Relaxed structures from a DFT study of (3-aminopropyl)triethoxysilane adsorbed on β-Si3N4(0001) with 6.0 F and 6.0 NH per nm²

They can include metastable forms and reference structures, such as a clean host or a free molecule. Learned potentials proposed many of the starting structures, and made any amorphous part.

A slab (C9F9H50N61O3Si46), relaxed in r2SCAN+rVV10 with the first 60 atoms held:
178
Lattice="13.1581 0 0 -6.5791 11.3953 0 0 0 32" pbc="T T F"
H 10.907 0.976 5
H 6.859 1.361 5
H 1.971 1.461 5
H 4.328 4.775 5
H 0.28 5.159 5
H 8.55 5.26 5
H -2.251 8.573 5
H 6.859 8.957 5
H 1.971 9.058 5
H 4.546 1.866 5.36
H -0.657 2.727 5.36
H 9.268 3.005 5.359
H -2.033 5.664 5.36
H 5.922 6.525 5.36
H 2.689 6.803 5.359
H 4.546 9.463 5.36
H -0.657 10.323 5.36
H -3.89 10.602 5.359
N 8.772 0 6.197
Si 10.487 0.212 6.197
Si 7.731 1.379 6.197
Si 1.52 2.207 6.197
N -0.203 2.392 6.197
N 4.609 2.426 6.197
N 8.752 2.779 6.197
N 2.193 3.798 6.197
Si 3.908 4.011 6.197
Si 1.152 5.177 6.197
Si 8.099 6.006 6.197
N -1.97 6.225 6.197
N 6.376 6.191 6.197
N 2.173 6.577 6.197
N -4.386 7.597 6.197
Si -2.672 7.809 6.197
Si 7.731 8.975 6.197
Si 1.52 9.804 6.197
N -0.203 9.989 6.197
N 4.609 10.023 6.197
N -4.406 10.375 6.197
N 4.386 0 7.649
N 10.985 1.02 7.649
N 1.97 1.372 7.649
N 6.782 1.406 7.649
Si 5.059 1.591 7.649
Si -1.152 2.42 7.649
Si 9.251 3.586 7.649
N -2.193 3.799 7.649
N 4.406 4.818 7.649
N 0.203 5.205 7.649
N 8.549 5.171 7.649
Si -1.52 5.389 7.649
Si 5.427 6.218 7.649
Si 2.672 7.384 7.649
N 4.386 7.597 7.649
N -2.173 8.617 7.649
N 1.97 8.969 7.649
N 6.782 9.003 7.649
Si 5.059 9.188 7.649
Si -1.152 10.017 7.649
Si -3.908 11.183 7.649
N 8.772 0 9.101
Si 10.488 0.203 9.093
Si 7.74 1.386 9.091
Si 1.509 2.21 9.093
N -0.219 2.388 9.105
N 4.62 2.415 9.104
N 8.757 2.795 9.106
N 2.192 3.798 9.105
Si 3.909 3.999 9.092
Si 1.16 5.183 9.092
Si 8.089 6.008 9.092
N -1.957 6.215 9.104
N 6.361 6.185 9.104
N 2.177 6.591 9.103
N -4.386 7.596 9.104
Si -2.668 7.8 9.092
Si 7.739 8.982 9.092
Si 1.507 9.808 9.092
N -0.221 9.982 9.108
N 4.621 10.014 9.103
N -4.404 10.391 9.104
N 10.952 1.027 10.537
N 1.993 1.398 10.538
N 6.793 1.37 10.531
N 4.37 4.825 10.536
N 0.216 5.171 10.538
N 8.571 5.195 10.536
N -2.21 8.626 10.537
N 1.993 8.994 10.534
N 6.792 8.969 10.535
Si 5.078 1.587 10.57
Si -1.163 2.405 10.572
Si 9.244 3.599 10.578
Si -1.501 5.386 10.569
Si 5.413 6.205 10.566
Si 2.665 7.402 10.566
Si 5.075 9.186 10.568
Si -1.159 10.004 10.583
Si -3.913 11.199 10.571
N 4.385 0 10.675
N -2.192 3.799 10.673
N 4.385 7.597 10.667
N -0.141 2.358 11.947
N 4.614 2.498 11.944
N 6.429 6.152 11.943
N -1.968 6.297 11.943
N 2.117 6.541 11.941
N 4.611 10.092 11.943
N -4.472 10.34 11.945
Si 10.466 0.227 11.982
Si 7.731 1.351 11.973
Si 1.544 2.217 11.983
N 8.689 2.743 11.951
Si 3.888 4.025 11.98
Si 1.155 5.151 11.979
Si 8.114 6.016 11.974
Si -2.703 7.82 11.971
Si 7.723 8.948 11.979
Si 1.542 9.814 11.98
N -0.143 9.949 11.959
N 2.196 3.797 12.138
N 8.764 7.594 12.127
N 2.194 11.393 12.122
H 4.634 1.971 12.81
H -0.613 2.592 12.814
H 9.099 3 12.845
H -1.952 5.77 12.809
H 5.964 6.401 12.807
H 2.563 6.824 12.805
H 4.631 9.568 12.809
H -4.029 10.626 12.81
H -0.556 10.22 12.853
F 6.763 1.331 13.237
F 2.055 8.989 13.249
F 10.94 1.054 13.257
F 2.041 1.398 13.259
F 4.349 4.862 13.26
F 0.208 5.148 13.262
F 8.6 5.202 13.255
F -2.257 8.647 13.259
F 6.77 8.924 13.257
H -2.293 4.002 13.871
H 1.597 11.317 14.675
H 6.469 3.172 14.876
C -2.087 4.029 14.944
H -0.243 8.962 14.858
H 4.967 1.173 14.985
H 4 2.672 14.955
N -0.579 9.877 15.145
H -1.404 3.209 15.176
H -1.588 4.971 15.18
H -1.589 9.795 15.158
O 9.111 2.699 15.302
C 4.718 2.085 15.533
H 9.128 4.745 15.544
H 3.095 11.228 15.566
C 9.783 3.888 15.721
C 2.013 11.363 15.681
C 5.966 2.897 15.809
H 1.821 9.269 16.181
H 5.704 3.823 16.331
Si 8.382 1.673 16.36
H 4.235 1.8 16.47
C -0.091 10.167 16.501
C 1.429 10.232 16.532
O 6.848 2.162 16.654
H 10 3.838 16.794
H -0.507 11.131 16.806
H -0.428 9.42 17.235
H 1.753 10.334 17.573
O 9.125 1.701 17.816
H 8.135 3.329 18.645
C 8.701 2.444 18.955
H 6.951 1.266 19.357
H 9.605 2.786 19.468
C 7.859 1.583 19.871
H 8.417 0.697 20.177
H 7.574 2.14 20.766

A slab (C9F9H50N61O3Si46), relaxed in r2SCAN+rVV10 with the first 60 atoms held:
178
Lattice="13.1581 0 0 -6.5791 11.3953 0 0 0 32" pbc="T T F"
H 10.907 0.976 5
H 6.859 1.361 5
H 1.971 1.461 5
H 4.328 4.775 5
H 0.28 5.159 5
H 8.55 5.26 5
H -2.251 8.573 5
H 6.859 8.957 5
H 1.971 9.058 5
H 4.546 1.866 5.36
H -0.657 2.727 5.36
H 9.268 3.005 5.359
H -2.033 5.664 5.36
H 5.922 6.525 5.36
H 2.689 6.803 5.359
H 4.546 9.463 5.36
H -0.657 10.323 5.36
H -3.89 10.602 5.359
N 8.772 0 6.197
Si 10.487 0.212 6.197
Si 7.731 1.379 6.197
Si 1.52 2.207 6.197
N -0.203 2.392 6.197
N 4.609 2.426 6.197
N 8.752 2.779 6.197
N 2.193 3.798 6.197
Si 3.908 4.011 6.197
Si 1.152 5.177 6.197
Si 8.099 6.006 6.197
N -1.97 6.225 6.197
N 6.376 6.191 6.197
N 2.173 6.577 6.197
N -4.386 7.597 6.197
Si -2.672 7.809 6.197
Si 7.731 8.975 6.197
Si 1.52 9.804 6.197
N -0.203 9.989 6.197
N 4.609 10.023 6.197
N -4.406 10.375 6.197
N 4.386 0 7.649
N 10.985 1.02 7.649
N 1.97 1.372 7.649
N 6.782 1.406 7.649
Si 5.059 1.591 7.649
Si -1.152 2.42 7.649
Si 9.251 3.586 7.649
N -2.193 3.799 7.649
N 4.406 4.818 7.649
N 0.203 5.205 7.649
N 8.549 5.171 7.649
Si -1.52 5.389 7.649
Si 5.427 6.218 7.649
Si 2.672 7.384 7.649
N 4.386 7.597 7.649
N -2.173 8.617 7.649
N 1.97 8.969 7.649
N 6.782 9.003 7.649
Si 5.059 9.188 7.649
Si -1.152 10.017 7.649
Si -3.908 11.183 7.649
N 8.772 0 9.1
Si 10.488 0.202 9.091
Si 7.74 1.385 9.088
Si 1.509 2.21 9.093
N -0.218 2.386 9.105
N 4.618 2.415 9.103
N 8.757 2.794 9.106
N 2.192 3.797 9.105
Si 3.908 3.999 9.091
Si 1.159 5.183 9.092
Si 8.09 6.01 9.092
N -1.957 6.216 9.105
N 6.361 6.184 9.103
N 2.176 6.59 9.103
N -4.386 7.597 9.104
Si -2.669 7.801 9.094
Si 7.738 8.982 9.092
Si 1.507 9.807 9.092
N -0.221 9.981 9.11
N 4.622 10.014 9.102
N -4.404 10.392 9.104
N 10.95 1.028 10.536
N 1.995 1.398 10.538
N 6.788 1.363 10.525
N 4.368 4.827 10.534
N 0.213 5.169 10.538
N 8.575 5.198 10.535
N -2.212 8.625 10.542
N 2.004 8.996 10.53
N 6.791 8.968 10.535
Si 5.075 1.585 10.568
Si -1.163 2.406 10.571
Si 9.245 3.601 10.577
Si -1.504 5.387 10.571
Si 5.415 6.204 10.567
Si 2.664 7.401 10.568
Si 5.074 9.184 10.567
Si -1.157 10 10.59
Si -3.913 11.197 10.571
N -2.191 3.799 10.672
N 4.386 7.595 10.671
N -2.194 11.393 10.679
N -0.141 2.35 11.947
N 4.61 2.502 11.941
N 8.684 2.746 11.943
N 6.433 6.149 11.943
N -1.971 6.296 11.948
N 2.106 6.542 11.944
N 4.61 10.094 11.94
N -4.477 10.342 11.946
Si 10.462 0.227 11.977
Si 7.728 1.354 11.963
Si 1.546 2.217 11.982
Si 3.883 4.03 11.977
Si 1.145 5.15 11.982
Si 8.12 6.017 11.976
Si -2.7 7.823 11.982
Si 7.722 8.947 11.979
Si 1.547 9.809 11.978
N -0.137 9.928 11.959
N 8.769 0 12.121
N 2.191 3.799 12.138
N 8.765 7.596 12.133
H 4.626 1.972 12.803
H -0.611 2.583 12.813
H -1.957 5.767 12.812
H 5.97 6.408 12.805
H 2.535 6.84 12.811
H 4.616 9.565 12.804
H -4.024 10.617 12.808
H 9.016 3.048 12.855
H -0.539 10.086 12.886
F 6.759 1.366 13.228
F 2.09 8.991 13.236
F 10.94 1.042 13.26
F 2.048 1.401 13.26
F 4.345 4.875 13.251
F 0.189 5.126 13.26
F 8.611 5.199 13.252
F -2.256 8.659 13.265
F 6.765 8.923 13.256
H 10.8 3.549 14.112
H 2.027 11.343 14.607
H 6.44 3.574 14.789
H 6.088 0.133 14.899
O 9.145 2.814 15.039
H 4.367 2.206 15.148
C 10.453 3.38 15.14
H -1.515 10.278 15.08
N -0.532 10.528 15.069
H 9.748 5.387 15.452
H 11.142 2.661 15.598
C 8.825 0.014 15.677
H 4.12 3.874 15.68
H 3.335 11.286 15.745
C 6.165 3.209 15.784
C 4.678 2.958 15.878
C 10.445 4.683 15.908
H -1.713 5.124 15.898
H 1.864 9.311 15.872
O 6.848 1.98 16.038
Si 8.466 1.78 16.116
C 1.559 10.23 16.382
C 0.035 10.281 16.404
H 6.477 3.963 16.516
H -0.338 9.317 16.759
H 4.412 2.589 16.869
H 10.149 4.512 16.943
H -0.295 11.043 17.125
H 1.907 10.147 17.417
O 9.069 2.225 17.575
H 7.742 1.134 18.744
C 8.771 1.516 18.776
H 9.443 0.654 18.86
H 8.268 3.29 19.881
C 8.949 2.441 19.956
H 9.971 2.822 19.988
H 8.746 1.913 20.89

A slab (C9F9H50N61O3Si46), relaxed in r2SCAN+rVV10 with the first 60 atoms held:
178
Lattice="13.1581 0 0 -6.5791 11.3953 0 0 0 32" pbc="T T F"
H 10.907 0.976 5
H 6.859 1.361 5
H 1.971 1.461 5
H 4.328 4.775 5
H 0.28 5.159 5
H 8.55 5.26 5
H -2.251 8.573 5
H 6.859 8.957 5
H 1.971 9.058 5
H 4.546 1.866 5.36
H -0.657 2.727 5.36
H 9.268 3.005 5.359
H -2.033 5.664 5.36
H 5.922 6.525 5.36
H 2.689 6.803 5.359
H 4.546 9.463 5.36
H -0.657 10.323 5.36
H -3.89 10.602 5.359
N 8.772 0 6.197
Si 10.487 0.212 6.197
Si 7.731 1.379 6.197
Si 1.52 2.207 6.197
N -0.203 2.392 6.197
N 4.609 2.426 6.197
N 8.752 2.779 6.197
N 2.193 3.798 6.197
Si 3.908 4.011 6.197
Si 1.152 5.177 6.197
Si 8.099 6.006 6.197
N -1.97 6.225 6.197
N 6.376 6.191 6.197
N 2.173 6.577 6.197
N -4.386 7.597 6.197
Si -2.672 7.809 6.197
Si 7.731 8.975 6.197
Si 1.52 9.804 6.197
N -0.203 9.989 6.197
N 4.609 10.023 6.197
N -4.406 10.375 6.197
N 4.386 0 7.649
N 10.985 1.02 7.649
N 1.97 1.372 7.649
N 6.782 1.406 7.649
Si 5.059 1.591 7.649
Si -1.152 2.42 7.649
Si 9.251 3.586 7.649
N -2.193 3.799 7.649
N 4.406 4.818 7.649
N 0.203 5.205 7.649
N 8.549 5.171 7.649
Si -1.52 5.389 7.649
Si 5.427 6.218 7.649
Si 2.672 7.384 7.649
N 4.386 7.597 7.649
N -2.173 8.617 7.649
N 1.97 8.969 7.649
N 6.782 9.003 7.649
Si 5.059 9.188 7.649
Si -1.152 10.017 7.649
Si -3.908 11.183 7.649
N 8.771 0.001 9.101
Si 10.488 0.201 9.09
Si 7.74 1.388 9.093
Si 1.509 2.213 9.09
N -0.218 2.389 9.104
N 4.62 2.417 9.103
N 8.756 2.797 9.107
N 2.193 3.8 9.105
Si 3.909 4.001 9.093
Si 1.16 5.185 9.093
Si 8.09 6.007 9.094
N -1.957 6.214 9.105
N 6.361 6.184 9.104
N 2.177 6.592 9.105
N -4.387 7.596 9.105
Si -2.67 7.798 9.092
Si 7.737 8.981 9.093
Si 1.51 9.809 9.09
N -0.219 9.985 9.102
N 4.622 10.011 9.107
N -4.404 10.39 9.103
N 10.946 1.033 10.528
N 1.996 1.4 10.532
N 6.791 1.375 10.534
N 4.372 4.827 10.538
N 0.215 5.17 10.539
N 8.574 5.195 10.54
N -2.208 8.626 10.534
N 1.992 8.994 10.533
N 6.794 8.968 10.539
Si 5.078 1.591 10.568
Si -1.162 2.405 10.57
Si 9.244 3.597 10.584
Si -1.502 5.386 10.571
Si 5.417 6.207 10.57
Si 2.666 7.401 10.571
Si 5.076 9.189 10.581
Si -1.164 10.006 10.566
Si -3.913 11.201 10.566
N 4.385 0.003 10.669
N -2.191 3.798 10.678
N 4.386 7.597 10.675
N -0.138 2.346 11.945
N 4.611 2.501 11.944
N 6.439 6.155 11.946
N -1.963 6.3 11.946
N 2.111 6.541 11.947
N -0.147 9.955 11.94
N 4.616 10.102 11.95
N -4.465 10.344 11.942
Si 10.461 0.228 11.969
Si 7.726 1.354 11.98
Si 1.548 2.217 11.975
N 8.688 2.743 11.957
Si 3.886 4.029 11.982
Si 1.148 5.15 11.983
Si 8.126 6.021 11.978
Si -2.69 7.828 11.979
Si 7.734 8.952 11.979
Si 1.539 9.817 11.973
N 8.768 -0.001 12.119
N 2.193 3.798 12.14
N -4.382 7.599 12.131
H 4.621 1.967 12.805
H -0.602 2.596 12.81
H 9.145 2.939 12.848
H -1.938 5.774 12.811
H 5.978 6.426 12.806
H 2.549 6.829 12.814
H -0.609 10.202 12.806
H -4.016 10.622 12.806
H 4.666 9.646 12.859
F 10.919 1.076 13.236
F 6.753 1.313 13.248
F 2.066 1.392 13.243
F 2.01 8.989 13.246
F 4.348 4.866 13.261
F 0.192 5.128 13.261
F 8.617 5.215 13.266
F -2.233 8.668 13.257
F 6.793 8.936 13.263
H 4.536 7.721 13.919
H 12.797 0.21 14.503
H 8.965 0.239 14.702
H 0.615 2.511 14.941
O 4.401 9.457 14.95
H -1.167 2.527 14.999
H 7.87 2.984 14.989
C 4.469 8.034 14.97
N 8.873 2.895 15.131
H 9.23 3.843 15.092
H 2.349 7.665 15.161
C -0.281 0.629 15.509
C -0.262 2.144 15.477
H 3.386 6.267 15.495
H 5.405 7.727 15.451
C 3.284 7.348 15.622
H 1.653 10.436 15.734
C 2.361 11.274 15.732
H 0.647 0.251 15.953
Si 4.003 10.523 16.139
O 11.795 0.198 16.323
H 7.355 1.138 16.488
C 9.124 2.334 16.468
H -0.224 2.54 16.493
H 10.203 2.207 16.583
C 8.43 0.992 16.654
H 3.232 7.57 16.687
H 8.788 3.009 17.268
O 3.84 9.788 17.592
H 8.536 0.693 17.702
H 5.867 9.326 17.722
C 4.968 9.355 18.351
H 4.765 8.332 18.684
H 5.411 11.281 19.188
C 5.192 10.27 19.534
H 6.03 9.918 20.139
H 4.301 10.303 20.161

A slab (C9F9H50N61O3Si46), relaxed in r2SCAN+rVV10 with the first 60 atoms held:
178
Lattice="13.1581 0 0 -6.5791 11.3953 0 0 0 32" pbc="T T F"
H 10.907 0.976 5
H 6.859 1.361 5
H 1.971 1.461 5
H 4.328 4.775 5
H 0.28 5.159 5
H 8.55 5.26 5
H -2.251 8.573 5
H 6.859 8.957 5
H 1.971 9.058 5
H 4.546 1.866 5.36
H -0.657 2.727 5.36
H 9.268 3.005 5.359
H -2.033 5.664 5.36
H 5.922 6.525 5.36
H 2.689 6.803 5.359
H 4.546 9.463 5.36
H -0.657 10.323 5.36
H -3.89 10.602 5.359
N 8.772 0 6.197
Si 10.487 0.212 6.197
Si 7.731 1.379 6.197
Si 1.52 2.207 6.197
N -0.203 2.392 6.197
N 4.609 2.426 6.197
N 8.752 2.779 6.197
N 2.193 3.798 6.197
Si 3.908 4.011 6.197
Si 1.152 5.177 6.197
Si 8.099 6.006 6.197
N -1.97 6.225 6.197
N 6.376 6.191 6.197
N 2.173 6.577 6.197
N -4.386 7.597 6.197
Si -2.672 7.809 6.197
Si 7.731 8.975 6.197
Si 1.52 9.804 6.197
N -0.203 9.989 6.197
N 4.609 10.023 6.197
N -4.406 10.375 6.197
N 4.386 0 7.649
N 10.985 1.02 7.649
N 1.97 1.372 7.649
N 6.782 1.406 7.649
Si 5.059 1.591 7.649
Si -1.152 2.42 7.649
Si 9.251 3.586 7.649
N -2.193 3.799 7.649
N 4.406 4.818 7.649
N 0.203 5.205 7.649
N 8.549 5.171 7.649
Si -1.52 5.389 7.649
Si 5.427 6.218 7.649
Si 2.672 7.384 7.649
N 4.386 7.597 7.649
N -2.173 8.617 7.649
N 1.97 8.969 7.649
N 6.782 9.003 7.649
Si 5.059 9.188 7.649
Si -1.152 10.017 7.649
Si -3.908 11.183 7.649
N 8.771 0 9.104
Si 10.487 0.202 9.091
Si 7.736 1.385 9.094
Si 1.512 2.21 9.092
N -0.216 2.386 9.102
N 4.623 2.414 9.11
N 8.756 2.793 9.101
N 2.194 3.797 9.104
Si 3.912 3.998 9.094
Si 1.162 5.183 9.092
Si 8.088 6.011 9.09
N -1.956 6.216 9.104
N 6.36 6.186 9.104
N 2.175 6.594 9.104
N -4.386 7.597 9.103
Si -2.67 7.8 9.091
Si 7.74 8.983 9.091
Si 1.508 9.808 9.093
N -0.219 9.983 9.105
N 4.621 10.013 9.104
N -4.403 10.392 9.107
N 10.952 1.029 10.533
N 1.994 1.397 10.538
N 6.795 1.372 10.541
N 4.361 4.834 10.534
N 0.218 5.17 10.537
N 8.575 5.196 10.532
N -2.21 8.626 10.535
N 1.991 8.996 10.539
N 6.792 8.963 10.532
Si 5.075 1.593 10.591
Si -1.162 2.407 10.565
Si 9.251 3.604 10.561
Si -1.497 5.387 10.566
Si 5.412 6.205 10.568
Si 2.663 7.401 10.572
Si 5.077 9.187 10.57
Si -1.164 10.006 10.572
Si -3.915 11.196 10.58
N 4.384 -0.001 10.676
N -2.189 3.801 10.661
N 4.384 7.6 10.677
N -0.145 2.361 11.94
N 8.71 2.745 11.935
N 6.436 6.146 11.941
N -1.964 6.295 11.941
N 2.105 6.545 11.948
N -0.145 9.953 11.948
N 4.621 10.103 11.947
Si 10.465 0.233 11.978
Si 7.74 1.361 11.976
Si 1.541 2.221 11.976
N 4.622 2.504 11.959
Si 3.893 4.023 11.981
Si 1.151 5.148 11.982
Si 8.121 6.011 11.975
Si -2.694 7.82 11.973
Si 7.725 8.938 11.976
Si 1.541 9.818 11.982
N -4.484 10.338 11.954
N 8.775 0 12.132
N 2.196 3.797 12.143
N 8.773 7.589 12.13
H -0.613 2.59 12.807
H 9.146 3.03 12.802
H -1.911 5.786 12.815
H 5.971 6.393 12.806
H 2.56 6.819 12.809
H 4.626 9.572 12.809
H -0.612 10.228 12.806
H -4.067 10.62 12.836
H 4.701 2.075 12.893
F 6.747 8.875 13.236
F 10.918 1.084 13.25
F 1.994 1.387 13.258
F 6.817 1.378 13.267
F 4.337 4.884 13.253
F 0.191 5.127 13.259
F 8.608 5.193 13.258
F -2.232 8.646 13.255
F 2.044 9.002 13.258
H 6.668 11.207 14.27
H -2.533 11.073 14.357
H -0.796 11.252 14.585
H 3.294 2.182 14.792
H -3.996 7.433 14.947
N 4.293 2.163 14.964
H -2.622 5.311 14.992
C -1.748 11.161 15.114
H 4.534 3.056 15.376
H -1.634 6.739 15.36
H -1.384 9.059 15.44
C 6.561 11.271 15.353
H 5.496 11.281 15.593
H 0.419 0.819 15.686
C -2.46 6.117 15.712
H 6.792 9.159 15.712
O -4.527 10.092 15.688
C 4.603 1.06 15.885
C -3.731 6.923 15.881
C -1.751 9.918 16.007
C 7.238 10.105 16.032
H 8.594 6.26 16.135
H 5.512 1.312 16.438
H 3.813 0.907 16.632
H -2.169 5.667 16.662
Si -3.412 9.479 16.72
H -1.048 10.051 16.838
O -3.603 7.867 16.944
H 7.132 10.183 17.119
O -3.668 10.14 18.192
H -1.648 8.529 19.106
H -4.114 8.53 19.408
C -3.558 9.472 19.444
C -2.113 9.216 19.817
H -1.547 10.149 19.823
H -4.035 10.12 20.183
H -2.05 8.767 20.81

The free adsorbate (C9H23NO3Si), relaxed in r2SCAN+rVV10:
37
C9H23NO3Si
N -2.041 -2.86 -1.013
C -1.292 -2.688 0.235
C 0.206 -2.754 -0.029
C 0.732 -1.606 -0.898
Si 0.752 0.05 -0.071
O 1.296 -0.143 1.454
C 0.95 0.662 2.578
C -0.154 0.01 3.381
O 1.736 0.989 -0.986
C 2.044 2.335 -0.639
C 2.822 2.972 -1.767
O -0.699 0.803 0.097
C -1.405 1.402 -0.99
C -2.657 0.616 -1.308
H -1.883 -3.793 -1.379
H -3.036 -2.784 -0.841
H -1.552 -1.706 0.644
H -1.551 -3.434 1.001
H 0.729 -2.761 0.931
H 0.428 -3.715 -0.51
H 0.147 -1.541 -1.821
H 1.762 -1.811 -1.208
H 1.855 0.771 3.183
H 0.64 1.66 2.252
H 0.144 -0.992 3.692
H -1.061 -0.065 2.78
H -0.378 0.598 4.274
H 2.633 2.346 0.286
H 1.119 2.894 -0.448
H 2.232 2.97 -2.684
H 3.744 2.419 -1.951
H 3.078 4.004 -1.52
H -1.656 2.424 -0.691
H -0.757 1.468 -1.873
H -3.303 0.564 -0.429
H -2.407 -0.401 -1.615
H -3.213 1.099 -2.115
